Relaxed structures: amorphous Zr79Ti13Cu8

A learned potential made each cell by melting and quenching, and DFT then relaxed it at 0 K.

A cell of the glass, with its volume free (8 Cu, 13 Ti and 79 Zr atoms), relaxed in r2SCAN:
100
Lattice="12.929 0 0 0 12.929 0 0 0 12.929" pbc="T T T"
Zr 3.112 0.079 0.336
Zr 4.728 3 0.548
Zr 6.25 5.875 0.521
Zr 1.181 10.487 0.501
Zr 0.947 7.549 0.694
Zr 7.521 8.933 0.663
Zr 11.058 9.245 0.812
Zr 9.415 4.239 1.005
Zr 4.066 8.252 0.992
Zr 5.464 11.207 1.006
Cu 9.41 7.071 1.054
Zr 6.988 1.084 1.258
Zr 12.817 4.729 1.277
Zr 8.828 11.609 1.309
Cu 11.471 2.372 1.49
Zr 11.539 12.449 1.781
Ti 1.444 2.233 2.011
Zr 2.844 4.778 1.991
Zr 6.797 3.712 2.743
Zr 1.385 12.482 2.891
Zr 4.349 0.766 3.049
Zr 11.42 7.005 3.011
Zr 9.134 1.65 3.081
Zr 3.256 10.278 3.146
Zr 7.917 6.549 3.158
Zr 5.98 9.065 3.227
Zr 9.237 9.278 3.282
Zr 0.019 9.757 3.271
Zr 1.9 7.247 3.553
Zr 4.915 6.214 3.704
Zr 7.042 11.894 3.734
Zr 10.193 4.493 4.03
Zr 11.922 1.8 4.096
Zr 0.495 4.508 4.111
Zr 10.142 12.008 4.435
Zr 4.246 3.471 4.647
Zr 1.827 1.82 4.888
Zr 6.609 1.653 4.986
Cu 12.784 12.317 5.059
Cu 11.142 9.126 5.171
Cu 2.57 11.761 5.29
Zr 7.499 4.818 5.578
Ti 9.41 7.22 5.601
Zr 12.87 6.917 5.863
Zr 6.416 7.861 5.891
Zr 3.355 8.458 5.864
Ti 4.084 0.639 6.018
Ti 2.531 5.571 5.969
Zr 5.311 10.884 6.073
Zr 0.728 10.054 6.181
Zr 9.454 2.595 6.275
Zr 8.553 9.97 6.253
Cu 11.217 10.972 6.743
Zr 12.773 3.277 6.841
Zr 7.914 12.719 6.841
Ti 10.546 5.281 6.961
Zr 5.07 5.467 7.135
Zr 11.011 0.565 7.22
Zr 1.118 0.343 7.407
Zr 3.064 2.916 7.564
Zr 6.361 2.731 7.808
Zr 11.139 8.479 7.93
Zr 2.944 10.963 8.126
Zr 8.072 7.607 8.326
Zr 1.337 8.337 8.362
Ti 8.195 4.665 8.536
Zr 5.229 0.111 8.588
Zr 4.668 8.422 8.594
Zr 12.799 5.638 8.715
Zr 6.959 10.553 8.851
Zr 10.716 3.283 8.989
Ti 12.798 10.989 8.962
Zr 2.853 5.766 9.053
Zr 9.839 11.331 9.153
Zr 8.476 1.157 9.484
Ti 10.198 6.267 9.695
Ti 1.301 3.306 9.819
Zr 12.266 0.854 9.859
Zr 6.04 5.914 9.984
Zr 2.628 0.692 10.204
Zr 4.429 3.325 10.26
Zr 12.433 8.527 10.897
Zr 4.497 10.997 10.931
Cu 1.375 11.354 10.891
Zr 9.41 8.878 10.995
Cu 9.575 4.161 11.146
Zr 2.535 8.67 11.087
Ti 0.838 5.736 11.374
Zr 5.954 8.33 11.384
Zr 5.543 0.726 11.538
Zr 7.269 3.307 11.624
Zr 7.794 11.618 11.561
Zr 12.042 3.374 11.774
Ti 8.399 6.365 11.785
Zr 11.248 11.433 11.755
Zr 3.591 5.876 12.048
Ti 2.129 3.094 12.371
Ti 11.247 6.298 12.355
Zr 9.739 1.217 12.454
Zr 0.355 0.679 12.653

A cell of the glass, with its volume free (8 Cu, 13 Ti and 79 Zr atoms), relaxed in r2SCAN:
100
Lattice="12.9282 0 0 0 12.9282 0 0 0 12.9282" pbc="T T T"
Zr 12.253 3.34 0.147
Zr 1.592 5.466 0.131
Zr 11.184 0.158 0.353
Ti 5.399 7.573 0.442
Zr 8.64 1.371 0.521
Cu 9.939 7.52 0.606
Ti 3.475 3.087 0.694
Cu 3.001 9.885 0.756
Ti 9.522 4.197 0.882
Zr 0.842 11.172 0.932
Zr 1.177 1.433 0.966
Zr 6.444 3.909 1.025
Zr 10.652 10.038 1.192
Zr 7.621 11.635 1.211
Zr 11.872 6.064 1.797
Zr 4.063 5.434 1.88
Zr 3.695 12.669 1.94
Zr 7.906 6.418 1.981
Zr 5.128 10.035 2.338
Zr 2.418 7.717 2.374
Zr 6.537 1.16 2.664
Zr 11.456 2.302 2.851
Cu 8.668 2.93 2.896
Zr 1.385 4.198 2.902
Zr 7.923 9.175 2.906
Zr 12.246 11.869 3.138
Cu 10.182 7.745 3.207
Zr 12.713 8.784 3.237
Zr 9.395 0.019 3.333
Zr 4.268 2.811 3.496
Zr 1.626 1.08 3.772
Zr 5.395 7.305 3.797
Zr 2.227 10.635 3.962
Zr 6.859 4.512 4.098
Zr 10.309 5.064 4.131
Cu 0.435 6.295 4.394
Zr 6.932 11.637 4.531
Zr 10.124 10.238 4.722
Zr 8.16 7.138 5.141
Zr 4.113 12.835 5.242
Zr 12.726 3.349 5.344
Zr 3.307 5.544 5.287
Zr 9.609 2.447 5.405
Ti 2.144 8.119 5.36
Zr 6.715 1.742 5.533
Zr 11.526 0.117 5.568
Zr 4.701 9.599 5.586
Zr 11.1 7.45 5.93
Zr 12.886 9.858 6.117
Zr 2.895 2.681 6.158
Ti 1.335 0.129 6.285
Ti 5.538 4.148 6.617
Zr 7.615 9.653 6.668
Zr 8.39 4.888 6.931
Zr 8.997 12.474 6.984
Zr 0.821 5.907 7.146
Zr 5.742 7.028 7.139
Ti 2.52 10.705 7.155
Ti 11.166 4.545 7.268
Cu 5.012 1.913 7.585
Zr 6.133 12.436 7.693
Zr 11.014 1.822 8.108
Zr 0.821 2.728 8.115
Zr 10.457 9.819 8.064
Zr 2.977 7.887 8.352
Zr 12.833 11.94 8.411
Zr 7.933 2.2 8.451
Zr 3.513 4.726 8.57
Zr 2.822 0.447 8.665
Zr 4.947 10.06 8.736
Zr 8.388 7.403 8.822
Zr 11.321 6.803 8.931
Ti 0.221 8.89 8.989
Ti 6.583 5.002 9.222
Ti 9.386 4.579 9.581
Zr 7.894 10.419 9.569
Ti 12.18 3.892 9.962
Zr 10.12 12.735 9.995
Zr 4.963 2.368 10.102
Zr 1.093 6.212 10.221
Cu 4.781 12.405 10.17
Zr 2.268 10.328 10.293
Zr 5.628 7.763 10.414
Zr 12.896 0.994 10.831
Zr 2.121 2.946 11.043
Zr 10.277 8.786 11.025
Zr 7.28 12.889 10.955
Zr 12.333 10.951 11.245
Ti 10.243 2.582 11.263
Zr 7.58 3.108 11.342
Zr 4.546 5.065 11.612
Zr 11.075 5.725 11.776
Zr 7.85 6.215 11.817
Zr 2.997 7.895 11.91
Zr 2.698 12.831 11.879
Cu 9.383 11.251 12.014
Zr 5.028 10.592 12.106
Zr 0.083 8.28 12.644
Zr 7.622 9.154 12.634
Zr 5.401 1.014 12.797

A cell of the glass, with its volume free (8 Cu, 13 Ti and 79 Zr atoms), relaxed in r2SCAN:
100
Lattice="12.9249 0 0 0 12.9249 0 0 0 12.9249" pbc="T T T"
Zr 5.894 10.901 0.496
Ti 4.141 6.199 0.808
Zr 5.869 1.04 0.981
Zr 9.673 8.097 0.954
Zr 11.242 11.503 1.139
Zr 5.419 3.695 1.249
Zr 8.44 12.432 1.283
Zr 3.54 9.08 1.408
Zr 1.487 11.687 1.37
Zr 10.773 1.641 1.451
Ti 12.417 3.996 1.532
Ti 3 1.437 1.59
Zr 1.409 6.779 1.734
Zr 6.699 8.464 1.737
Zr 9.232 4.864 2.021
Zr 12.432 9.101 2.142
Zr 2.613 4.111 2.608
Zr 11.482 6.423 2.805
Zr 4.207 11.896 2.832
Zr 6.251 5.748 3.04
Zr 0.36 1.546 3.112
Zr 7.767 2.351 3.078
Zr 9.13 10.174 3.158
Ti 4.837 1.729 3.675
Zr 9.835 0.164 3.944
Zr 3.611 6.824 3.853
Zr 8.554 7.306 3.944
Zr 2.272 9.866 4.005
Zr 12.384 11.474 3.958
Zr 6.957 12.302 4.177
Zr 10.701 3.215 4.312
Zr 5.572 9.251 4.339
Ti 0.409 4.523 4.427
Zr 0.757 7.446 4.688
Zr 1.947 12.668 5.01
Zr 11.071 8.838 5.11
Zr 2.311 2.565 5.334
Zr 4.955 4.089 5.348
Zr 8.044 4.558 5.325
Zr 11.03 5.865 5.768
Zr 4.465 11.428 5.948
Zr 6.072 6.718 6.031
Zr 12.198 1.085 6.148
Zr 8.037 1.648 6.052
Zr 8.164 9.399 6.108
Ti 2.446 5.364 6.388
Zr 10.239 11.46 6.419
Zr 3.093 8.216 6.519
Zr 4.871 1.4 6.636
Zr 0.654 10.237 6.694
Zr 0.186 3.941 7.341
Ti 0.279 7.132 7.373
Ti 5.649 9.188 7.478
Zr 7.011 11.954 7.59
Ti 1.815 0.826 7.726
Zr 9.901 3.639 7.749
Zr 9.025 6.662 7.777
Cu 9.809 0.777 7.899
Zr 6.627 3.98 8.046
Cu 4.428 5.812 7.998
Zr 10.968 9.013 8.261
Zr 3.041 11.199 8.545
Zr 3.462 3.259 8.562
Cu 7.249 1.403 8.685
Cu 8.029 9.28 8.834
Zr 12.451 11.823 8.871
Zr 12.031 1.731 9.163
Zr 3.633 8.116 9.318
Ti 4.776 0.715 9.403
Zr 1.742 5.63 9.36
Zr 6.69 6.925 9.434
Zr 11.618 6.001 9.503
Zr 9.36 11.578 9.483
Zr 0.711 9.002 9.63
Zr 5.755 10.605 10.082
Ti 9.155 2.03 10.188
Cu 1.133 3.103 10.233
Ti 8.711 4.755 10.341
Zr 1.772 0.401 10.396
Zr 9.33 7.596 10.792
Zr 4.527 5.397 10.855
Zr 6.366 3.014 10.988
Zr 7.188 0.028 11.258
Ti 2.872 10.211 11.347
Zr 11.324 9.774 11.536
Zr 10.819 0.163 11.623
Zr 11.475 3.503 11.572
Zr 3.607 2.542 11.78
Zr 2.268 7.382 11.756
Zr 5.478 8.252 11.82
Cu 0.416 11.555 11.795
Zr 8.291 10.103 11.99
Zr 3.853 12.569 12.228
Zr 1.625 4.611 12.521
Cu 9.953 5.475 12.524
Zr 12.186 6.808 12.514
Zr 7.17 5.943 12.711
Zr 8.445 2.889 12.845
Cu 0.803 9.316 12.781
Zr 0.545 1.535 12.912

A cell of the glass, with its volume free (8 Cu, 13 Ti and 79 Zr atoms), relaxed in r2SCAN:
100
Lattice="12.9338 0 0 0 12.9338 0 0 0 12.9338" pbc="T T T"
Zr 7.714 3.218 0.033
Zr 1.783 1.69 0.287
Zr 11.253 3.373 0.262
Zr 6.677 7.611 0.633
Zr 4.081 12.551 0.637
Zr 1.519 7.706 0.759
Zr 9.617 8.793 1.084
Zr 1.362 11.303 1.161
Zr 8.996 5.65 1.256
Zr 10.846 11.418 1.27
Zr 9.354 1.221 1.358
Cu 8.189 11.622 1.382
Ti 6.052 4.75 1.659
Ti 5.24 1.969 2.031
Zr 4.235 6.908 2.017
Ti 5.487 10.097 1.99
Zr 3.023 3.913 2.071
Zr 12.243 5.77 2.232
Zr 12.487 9.17 2.257
Zr 12.106 0.606 2.533
Ti 0.239 3.158 2.597
Zr 10.181 3.626 3.221
Ti 6.565 12.533 3.207
Zr 2.717 9.45 3.286
Cu 4.038 11.897 3.308
Zr 2.132 0.869 3.351
Zr 8.061 9.865 3.391
Zr 7.327 2.758 3.607
Zr 6.988 6.911 3.587
Zr 1.975 6.319 3.689
Zr 10.142 7.183 3.882
Zr 9.55 12.803 4.025
Zr 4.957 4.545 4.32
Zr 0.445 11.486 4.305
Cu 4.428 7.282 4.727
Zr 10.77 10.044 4.737
Ti 0.16 8.186 4.751
Zr 5.515 9.867 4.929
Zr 4.72 1.4 4.984
Zr 2.12 3.445 5.062
Zr 12.079 4.973 5.052
Zr 12.327 2.028 5.195
Cu 7.23 0.731 5.63
Zr 8.298 5.144 5.627
Zr 9.395 2.333 5.92
Zr 3.253 11.697 5.897
Zr 8.248 8.324 6.071
Cu 1.14 6.135 6.204
Zr 8.022 11.268 6.175
Zr 2.709 8.509 6.342
Ti 11.349 12.511 6.537
Zr 1.207 0.762 6.684
Zr 11.305 7.662 6.777
Zr 3.554 5.197 6.931
Zr 6.361 3.086 6.973
Zr 0.328 10.275 6.987
Zr 5.855 6.983 7.091
Zr 10.673 4.849 7.607
Zr 0.734 3.981 7.829
Zr 3.609 2.222 7.908
Zr 5.622 12.786 7.877
Zr 4.659 9.843 7.966
Zr 8.949 0.238 8.26
Ti 11.351 1.948 8.309
Zr 10.25 10.204 8.327
Ti 0.83 7.185 8.377
Ti 8.781 3.215 8.605
Zr 8.294 6.498 8.6
Zr 2.404 12.038 8.745
Zr 7.505 9.861 8.996
Ti 3.523 7.001 9.052
Cu 12.663 9.326 9.379
Zr 5.634 4.964 9.47
Zr 12.079 12.085 9.529
Zr 11.102 7.278 9.727
Zr 0.961 1.751 10.109
Zr 6.678 2.178 10.101
Zr 2.7 4.248 10.121
Zr 2.207 9.311 10.222
Cu 7.221 12.452 10.299
Zr 12.114 4.243 10.398
Zr 5.827 7.996 10.356
Zr 4.821 11.21 10.647
Zr 3.976 0.985 10.659
Zr 9.241 4.916 10.945
Ti 1.037 6.773 10.931
Zr 9.7 1.622 10.989
Zr 9.499 11.31 11.323
Zr 8.866 8.032 11.373
Ti 1.843 12.183 11.515
Cu 6.76 5.498 11.885
Zr 3.906 6.212 11.994
Zr 12.272 9.677 12.046
Zr 12.126 0.422 12.264
Zr 4.619 3.232 12.441
Zr 7.035 10.177 12.398
Zr 11.483 6.611 12.582
Zr 6.736 0.435 12.74
Zr 3.922 9.185 12.729
Zr 1.189 4.722 12.828

A cell of the glass, with its volume free (8 Cu, 13 Ti and 79 Zr atoms), relaxed in r2SCAN:
100
Lattice="12.9304 0 0 0 12.9304 0 0 0 12.9304" pbc="T T T"
Ti 0.413 5.033 0.024
Zr 3.408 4.685 0.207
Cu 9.509 11.896 0.227
Zr 6.836 10.095 0.266
Zr 0.361 2.151 0.466
Zr 8.876 1.993 0.644
Zr 3.445 10.134 0.629
Ti 0.264 9.652 0.777
Zr 1.791 7.396 0.891
Zr 4.922 7.482 1.343
Zr 7.361 4.582 1.38
Zr 8.219 7.662 1.355
Zr 11.097 3.914 1.474
Zr 1.259 12.4 1.54
Zr 11.606 7.157 1.645
Zr 5.197 12.422 1.567
Zr 11.133 0.252 2.095
Zr 3.039 2.273 2.076
Ti 6.249 1.962 2.542
Zr 8.162 12.375 2.483
Ti 1.461 5.107 2.594
Zr 10.86 10.125 2.625
Zr 4.676 4.637 2.999
Ti 2.046 9.71 2.961
Cu 8.08 9.749 2.96
Ti 5.263 9.861 3.216
Zr 9.25 5.428 3.305
Zr 0.207 2.067 3.389
Zr 9.401 2.214 3.577
Zr 6.599 7.112 3.789
Zr 3.168 12.213 3.903
Zr 12.904 7.988 4.053
Zr 3.436 7.324 4.156
Zr 12.002 4.868 4.435
Zr 0.13 11.597 4.353
Zr 9.638 7.918 4.626
Zr 6.105 12.609 4.681
Zr 6.947 3.59 4.843
Zr 4.266 2.152 4.897
Zr 2.175 4.114 4.943
Zr 10.003 11.812 4.904
Zr 7.485 10.032 5.497
Zr 1.366 1.321 5.942
Zr 11.426 1.518 5.88
Zr 1.97 9.516 5.865
Ti 4.667 10.399 5.939
Zr 9.537 4.01 6.009
Zr 8.394 1.078 6.317
Ti 7.695 6.176 6.305
Zr 1.043 6.399 6.274
Ti 5.601 7.974 6.303
Zr 4.763 5.207 6.388
Zr 11.446 9.511 6.464
Ti 11.137 6.534 6.914
Zr 3.323 12.661 6.924
Cu 5.671 1.713 7.043
Ti 12.721 3.889 7.149
Zr 0.547 11.534 7.532
Cu 8.463 11.187 7.642
Zr 8.757 8.403 7.789
Zr 3.009 2.691 7.907
Zr 6.082 12.185 7.858
Zr 7.071 3.631 8.121
Zr 3.413 7.505 8.098
Zr 10.632 12.393 8.116
Cu 2.228 5.098 8.34
Zr 0.577 8.338 8.39
Zr 10.191 2.806 8.549
Zr 12.9 1.467 8.838
Zr 3.309 10.388 8.806
Zr 6.2 6.545 8.883
Zr 6.211 9.471 8.94
Zr 9.457 5.724 9.234
Zr 8.079 0.894 9.537
Zr 12.732 5.581 9.464
Zr 10.889 8.601 9.553
Ti 2.305 0.103 9.713
Zr 5.009 1.33 9.845
Zr 4.609 4.289 10.038
Zr 12.425 11.108 10.333
Zr 8.785 10.89 10.35
Zr 1.847 3.2 10.761
Zr 2.399 6.246 10.904
Zr 8.113 8.046 11.015
Zr 8.2 3.573 11.061
Zr 1.617 9.13 11.086
Zr 4.912 11.392 11.12
Zr 10.539 0.519 11.183
Zr 11.448 3.464 11.264
Zr 4.653 8.289 11.273
Cu 0.407 0.618 11.394
Ti 12.354 7.354 11.792
Zr 6.28 5.801 11.932
Cu 1.775 11.61 11.914
Zr 7.208 0.017 12.268
Zr 3.383 0.878 12.377
Zr 9.838 5.893 12.383
Zr 5.719 2.747 12.645
Zr 10.4 9.5 12.588
Cu 12.048 11.822 12.903

A cell of the glass, with its volume free (8 Cu, 13 Ti and 79 Zr atoms), relaxed in r2SCAN:
100
Lattice="12.927 0 0 0 12.927 0 0 0 12.927" pbc="T T T"
Zr 12.706 12.391 0.237
Zr 12.148 8.232 0.374
Ti 7.146 9.707 0.367
Zr 10.258 10.84 0.362
Ti 10.559 3.01 0.478
Zr 0.542 2.303 0.631
Zr 3.046 4.237 0.621
Zr 2.662 12.786 0.84
Zr 12.863 5.262 0.889
Zr 5.178 1.773 0.953
Zr 6.69 4.31 1.019
Zr 4.316 9.593 1.441
Zr 9.453 5.46 1.516
Zr 7.811 12.468 1.523
Zr 9.297 8.394 1.648
Zr 2.186 7.328 1.8
Zr 6.352 7.295 1.999
Zr 1.303 10.299 2.146
Ti 10.634 0.512 2.167
Zr 8.504 2.369 2.61
Cu 11.779 9.362 2.8
Zr 5.024 12.322 2.948
Zr 2.99 2.099 3.005
Zr 11.289 3.405 3.123
Zr 0.31 0.945 3.288
Zr 1.316 4.599 3.33
Zr 4.344 5.201 3.283
Ti 6.865 10.035 3.292
Zr 11.75 6.665 3.351
Zr 9.772 10.898 3.684
Zr 7.431 5.033 3.899
Zr 5.83 2.29 4.075
Ti 2.508 12.074 4.188
Zr 3.979 9.349 4.261
Zr 8.861 7.613 4.395
Zr 1.228 8.377 4.592
Zr 12.712 11.342 4.706
Zr 7.706 12.746 4.666
Zr 10.644 0.93 5.059
Cu 3.131 6.542 5.192
Zr 5.954 7.47 5.189
Ti 10.11 4.91 5.253
Cu 3.827 0.786 5.511
Zr 11.331 8.875 5.506
Zr 2.643 3.211 5.853
Zr 0.397 5.704 5.894
Ti 7.81 9.79 5.86
Zr 5.311 11.329 6.045
Zr 8.361 2.642 6.174
Zr 12.243 3.119 6.203
Zr 0.877 0.613 6.267
Zr 5.523 4.554 6.269
Cu 10.348 11.443 6.379
Ti 2.308 10.644 6.501
Zr 8.051 6.341 7.009
Zr 5.975 1.255 7.188
Ti 11.029 6.675 7.219
Zr 4.327 8.633 7.472
Zr 2.966 5.698 7.67
Zr 0.883 8.061 7.745
Zr 8.118 12.05 7.68
Zr 12.585 10.929 7.892
Ti 11.274 0.893 8.047
Zr 9.833 9.17 8.042
Zr 3.028 0.256 8.273
Zr 10.231 4.024 8.293
Zr 1.109 2.657 8.615
Zr 4.188 3.161 8.606
Ti 7.241 3.862 8.659
Zr 7.177 9.133 8.697
Zr 0.098 5.412 9.053
Zr 5.25 11.456 9.12
Zr 5.647 6.242 9.208
Zr 8.602 1.534 9.258
Zr 2.297 10.094 9.368
Zr 8.971 6.499 9.544
Cu 3.224 7.52 9.838
Ti 11.715 7.896 9.77
Zr 10.445 11.719 9.93
Zr 0.48 12.92 10.144
Zr 5.756 1.149 10.545
Zr 11.665 2.562 10.618
Ti 2.853 4.866 10.589
Cu 3.218 12.171 10.922
Zr 5.423 9.045 10.969
Zr 12.712 10.138 11.037
Zr 7.74 11.593 10.978
Zr 2.747 1.933 11.246
Zr 8.628 3.789 11.387
Zr 5.376 3.955 11.383
Zr 1.192 7.097 11.415
Zr 9.342 8.773 11.377
Cu 0.703 4.096 11.517
Zr 10.966 5.761 11.588
Zr 7.361 6.581 12.035
Zr 9.992 0.649 12.207
Zr 2.502 9.793 12.302
Cu 7.476 1.62 12.488
Zr 4.337 6.824 12.51
Zr 5.287 11.855 12.655
